Relaxed surfaces of ScZr2TlSe6 (P-31m)

Miller indices refer to the conventional cell with roughly a = 6.6 Å, c = 8.0 Å. A slab's termination, or an adsorbate's site, needn't be the most stable one. Unless it was free, the lattice is the bulk crystal's, which may come from another functional.

A (0001) slab (4 Sc, 24 Se, 4 Tl and 8 Zr atoms), relaxed in r2SCAN:
40
Lattice="6.654 0 0 0 11.5251 0 0 0 31.1549" pbc="T T F"
Tl 6.648 0 7.89
Se 4.424 0 10.011
Se 1.122 1.918 10.007
Se 4.433 3.802 9.975
Se 1.069 5.763 9.966
Se 4.433 7.723 9.975
Se 1.122 9.607 10.007
Zr 6.622 3.873 11.494
Sc 3.31 5.763 11.459
Zr 6.622 7.652 11.494
Sc 0.01 0 11.609
Zr 3.352 1.952 11.575
Zr 3.352 9.573 11.575
Se 2.261 0 13.1
Se 5.543 1.957 13.106
Se 2.19 3.84 13.054
Se 5.539 5.763 13.06
Se 2.19 7.686 13.054
Se 5.543 9.568 13.106
Tl 3.297 5.763 15.533
Tl 0.03 0 15.622
Se 4.438 3.806 18.049
Se 4.438 7.719 18.049
Se 4.442 0 18.095
Se 1.137 1.923 18.101
Se 1.066 5.763 18.055
Se 1.137 9.602 18.101
Sc 3.317 5.763 19.546
Zr 6.629 3.811 19.58
Zr 6.629 7.714 19.58
Sc 0.017 0 19.696
Zr 3.359 1.89 19.661
Zr 3.359 9.635 19.661
Se 2.205 3.845 21.148
Se 5.557 5.763 21.144
Se 2.205 7.68 21.148
Se 2.258 0 21.189
Se 5.548 1.961 21.18
Se 5.548 9.565 21.18
Tl 3.333 5.763 23.265

A (0001) slab (2 Sc, 12 Se, 2 Tl and 4 Zr atoms), relaxed in r2SCAN with the first 7 atoms held:
20
Lattice="6.654 0 0 -3.327 5.7626 0 0 0 28.6616" pbc="T T F"
Tl 0 0 13.084
Se 4.415 0 15.577
Se 1.119 1.939 15.577
Se -2.208 3.824 15.577
Sc 0 0 17.123
Zr 3.327 1.921 17.123
Zr 0 3.842 17.123
Se 4.418 0 7.743
Se 1.118 1.936 7.743
Se -2.209 3.827 7.743
Sc 0 0 9.238
Zr 3.327 1.921 9.239
Zr 0 3.842 9.239
Se 2.241 0 10.838
Se -1.12 1.941 10.838
Se 2.207 3.822 10.838
Se 2.24 0 18.717
Se -1.12 1.94 18.717
Se 2.207 3.822 18.717
Tl 0 0 20.777
